Relaxed surfaces of MgTe (P-6m2)

Miller indices refer to the conventional cell with roughly a = 4.0 Å, c = 3.8 Å. A slab's termination, or an adsorbate's site, needn't be the most stable one. Unless it was free, the lattice is the bulk crystal's, which may come from another functional.

A (21-31) slab (24 Mg and 24 Te atoms), relaxed in r2SCAN with the first 20 atoms held:
48
Lattice="8.0598 0 0 2.7455 10.8236 0 0 0 29.5295" pbc="T T F"
Te 1.934 1.312 12.23
Te 3.307 6.724 12.23
Mg 4.916 0.798 12.441
Mg 6.288 6.209 12.441
Te 5.078 3.636 13.497
Te 6.451 9.048 13.497
Mg 8.06 3.122 13.709
Mg 9.433 8.534 13.709
Te 6.849 0.549 14.765
Te 8.222 5.961 14.765
Mg 1.771 0.034 14.976
Mg 3.144 5.446 14.976
Te 1.934 2.873 16.032
Te 3.307 8.285 16.032
Mg 4.916 2.358 16.243
Mg 6.288 7.77 16.243
Te 5.078 5.197 17.3
Te 6.451 10.609 17.3
Mg 8.06 4.683 17.511
Mg 9.433 10.094 17.511
Te 8.382 9.451 6.577
Te 7.969 2.255 6.711
Te 2.908 6.105 7.021
Mg 2.153 3.561 7.322
Mg 10.617 10.524 7.78
Mg 8.632 7.133 7.942
Mg 7.232 10.63 8.755
Te 4.825 9.251 8.855
Te 4.015 2.597 9.036
Mg 6.785 2.797 9.115
Mg 4.435 6.525 9.275
Te 7.103 5.592 9.811
Te 6.716 0.098 10.519
Mg 3.19 3.699 11.49
Mg 4.207 9.479 11.523
Te 8.247 7.479 18.46
Mg 2.084 0.111 19.686
Te 7.351 0.69 19.68
Te 1.517 3.947 19.814
Mg 3.902 5.359 19.93
Te 4.342 8.125 20.195
Mg 9.757 8.79 20.642
Mg 7.928 5.705 21.117
Mg 5.417 1.965 21.254
Te 5.573 4.536 21.94
Mg 6.28 8.877 22.035
Te 3.176 0.744 22.112
Te 8.58 7.745 22.864

A (21-31) slab (12 Mg and 12 Te atoms), relaxed in r2SCAN with the first 8 atoms held:
24
Lattice="5.5832 0 0 -1.9817 7.8124 0 0 0 28.4733" pbc="T T F"
Te 3.836 1.552 12.23
Mg 3.602 4.569 12.441
Te 0.81 4.028 13.497
Mg 0.576 7.045 13.709
Te 3.367 6.504 14.765
Mg 5.115 1.709 14.976
Te 2.323 1.168 16.032
Mg 2.089 4.185 16.243
Te -0.316 2.754 7.407
Te 1.24 7.332 7.358
Mg 2.505 2.162 7.675
Mg -0.165 5.276 8.483
Te 2.154 4.017 9.926
Mg 1.822 7.089 10.03
Mg 0.236 1.973 10.227
Te -1 6.892 10.783
Mg -0.642 6.642 17.147
Te -0.914 3.769 17.192
Mg 3.826 1.566 18.9
Te 1.595 5.239 19.229
Te 0.719 0.24 19.54
Mg -1.279 5.176 20.011
Mg 1.208 2.847 20.636
Te 4.009 2.868 21.547

A (0001) slab (8 Mg and 8 Te atoms), relaxed in r2SCAN with the first 6 atoms held:
16
Lattice="4.1103 0 0 0 7.1192 0 0 0 29.4343" pbc="T T F"
Mg 0 0 12.828
Mg 2.055 3.56 12.828
Te 0 2.373 14.717
Te 2.055 5.933 14.717
Mg 0 0 16.606
Mg 2.055 3.56 16.606
Te 2.055 5.908 7.118
Mg 0 7.053 8.508
Mg 2.055 3.99 9.066
Te 0 2.338 10.053
Te 2.055 5.913 11.238
Te 0 2.354 18.196
Te 2.055 5.898 19.381
Mg 0 0.43 20.369
Mg 2.055 3.494 20.926
Te 0 2.349 22.317
